Relaxed structures from a DFT study of gaseous WO2(OH)(OtBu); name: (tert-butoxo)(hydroxo)dioxotungsten

They can include metastable forms and fragments. An ion may have rearranged or come apart. Learned potentials proposed many of the starting structures.

The neutral form of WO2(OH)(OtBu) (4 C, 10 H, 4 O and 1 W atoms, singlet), relaxed in ωB97X-D3(BJ):
19
pbc="F F F"
W -0.025 0.299 -2.307
O 0.596 1.876 -2.102
O 0.872 -0.518 -3.503
O -1.837 0.433 -2.83
H -2.214 -0.05 -3.573
C -0.072 -1.502 1.494
C 0.174 -0.237 0.677
C 1.563 0.341 0.933
C -0.92 0.803 0.91
O 0.118 -0.651 -0.716
H -0.035 -1.273 2.57
H -1.06 -1.926 1.259
H 0.696 -2.257 1.268
H 1.659 0.647 1.986
H 1.738 1.223 0.298
H 2.335 -0.412 0.716
H -0.945 1.107 1.968
H -1.907 0.391 0.646
H -0.735 1.706 0.306

The cation of WO2(OH)(OtBu) (4 C, 10 H, 4 O and 1 W atoms, charge +1, doublet), relaxed in ωB97X-D3(BJ):
19
pbc="F F F"
W -0.943 -0.012 -2.131
O -2.218 1.069 -1.905
O 0.399 0.883 -2.65
O -1.335 -1.379 -3.312
H -2.052 -1.639 -3.904
C -0.067 -0.902 1.989
C 0.081 -0.073 0.728
C 1.817 -0.175 0.355
C -0.198 1.414 0.816
O -0.418 -0.691 -0.351
H 0.523 -0.481 2.813
H -1.135 -0.865 2.268
H 0.209 -1.951 1.82
H 2.245 0.314 1.238
H 1.933 0.384 -0.581
H 2.032 -1.245 0.277
H 0.308 1.857 1.684
H -1.288 1.537 0.941
H 0.106 1.953 -0.094

The anion of WO2(OH)(OtBu) (4 C, 10 H, 4 O and 1 W atoms, charge -1, doublet), relaxed in ωB97X-D3(BJ):
19
pbc="F F F"
W 1.921 0.238 1.503
O 2.816 1.552 0.789
O 2.737 -1.301 1.45
O 1.077 0.658 3.244
H 0.116 0.66 3.129
C 0.054 -1.414 -0.882
C -0.463 -0.066 -0.361
C -0.014 1.072 -1.288
C -1.995 -0.094 -0.271
O 0.013 0.168 0.951
H 1.154 -1.412 -0.93
H -0.244 -2.22 -0.193
H -0.347 -1.635 -1.887
H -0.384 2.036 -0.903
H -0.395 0.928 -2.315
H 1.086 1.128 -1.318
H -2.456 -0.264 -1.26
H -2.314 -0.898 0.411
H -2.363 0.863 0.131

The neutral form of WO(OH)(OtBu) (4 C, 10 H, 3 O and 1 W atoms, singlet), relaxed in ωB97X-D3(BJ):
18
pbc="F F F"
W 0.29 0.947 2.277
O 1.918 0.627 2.584
O -0.706 1.823 3.595
H -0.456 2.145 4.467
C -1.078 -1.431 -0.684
C -0.127 -0.239 -0.608
C -0.433 0.797 -1.687
C 1.333 -0.68 -0.648
O -0.375 0.405 0.66
H -2.122 -1.094 -0.604
H -0.95 -1.959 -1.641
H -0.872 -2.136 0.136
H -1.477 1.136 -1.609
H 0.229 1.669 -1.578
H -0.279 0.361 -2.687
H 1.557 -1.175 -1.605
H 2.002 0.188 -0.538
H 1.546 -1.385 0.17

The cation of WO(OH)(OtBu) (4 C, 10 H, 3 O and 1 W atoms, charge +1, doublet), relaxed in ωB97X-D3(BJ):
18
pbc="F F F"
W -0.121 2.531 -0.099
O 1.024 2.836 -1.275
O -0.237 3.723 1.28
H 0.138 4.465 1.775
C 0.611 -1.09 1.181
C -0.119 -0.665 -0.083
C 0.745 -0.734 -1.329
C -1.471 -1.34 -0.247
O -0.445 0.795 0.128
H 1.553 -0.534 1.303
H -0.019 -0.945 2.07
H 0.857 -2.16 1.105
H 0.207 -0.349 -2.21
H 1.682 -0.172 -1.201
H 1.006 -1.784 -1.527
H -1.311 -2.42 -0.388
H -2.002 -0.957 -1.131
H -2.096 -1.198 0.646

The anion of WO(OH)(OtBu) (4 C, 10 H, 3 O and 1 W atoms, charge -1, doublet), relaxed in ωB97X-D3(BJ):
18
pbc="F F F"
W -1.147 1.018 -2.019
O 0.028 1.476 -3.185
O -3.021 0.771 -2.534
H -3.143 -0.138 -2.848
C 1.633 0.254 -0.054
C 0.249 -0.019 0.549
C -0.081 -1.516 0.451
C 0.214 0.432 2.016
O -0.724 0.728 -0.142
H 1.639 -0.037 -1.117
H 1.857 1.331 -0.003
H 2.423 -0.302 0.48
H -0.08 -1.82 -0.607
H 0.649 -2.128 1.01
H -1.088 -1.703 0.858
H -0.79 0.258 2.437
H 0.954 -0.115 2.626
H 0.428 1.511 2.08

The neutral form of WO2(OtBu) (4 C, 9 H, 3 O and 1 W atoms, doublet), relaxed in ωB97X-D3(BJ):
17
pbc="F F F"
W 0.718 0.573 -2.602
O 2.368 0.137 -2.527
O 0.445 1.983 -3.527
C 0.351 1.067 1.046
C -0.27 -0.095 0.274
C 0.605 -1.345 0.344
C -1.697 -0.378 0.734
O -0.361 0.319 -1.11
H 1.369 1.273 0.679
H 0.414 0.824 2.118
H -0.257 1.975 0.927
H 1.617 -1.134 -0.039
H 0.163 -2.159 -0.252
H 0.698 -1.692 1.385
H -2.318 0.524 0.632
H -2.144 -1.182 0.129
H -1.701 -0.692 1.789

The cation of WO2(OtBu) (4 C, 9 H, 3 O and 1 W atoms, charge +1, singlet), relaxed in ωB97X-D3(BJ):
17
pbc="F F F"
W 0.194 -1.455 2.425
O 1.308 -0.432 3.157
O 1.106 -2.725 1.809
C 0.735 1.293 0.09
C -0.231 0.178 -0.269
C -1.605 0.676 -0.68
C 0.353 -0.849 -1.222
O -0.475 -0.573 1.03
H 1.696 0.894 0.447
H 0.933 1.892 -0.812
H 0.309 1.959 0.855
H -2.298 -0.16 -0.848
H -1.506 1.233 -1.625
H -2.025 1.357 0.075
H -0.349 -1.678 -1.394
H 1.307 -1.249 -0.847
H 0.549 -0.361 -2.189

The anion of WO2(OtBu) (4 C, 9 H, 3 O and 1 W atoms, charge -1, singlet), relaxed in ωB97X-D3(BJ):
17
pbc="F F F"
W 1.138 1.172 -2.225
O 2.548 0.196 -2.493
O 0.919 2.51 -3.308
C -0.205 0.785 1.563
C -0.273 -0.039 0.272
C 0.831 -1.102 0.259
C -1.649 -0.698 0.125
O -0.11 0.853 -0.811
H 0.775 1.282 1.633
H -0.349 0.148 2.453
H -0.984 1.564 1.552
H 1.822 -0.624 0.324
H 0.806 -1.666 -0.686
H 0.714 -1.805 1.102
H -2.435 0.073 0.107
H -1.694 -1.255 -0.825
H -1.851 -1.394 0.957
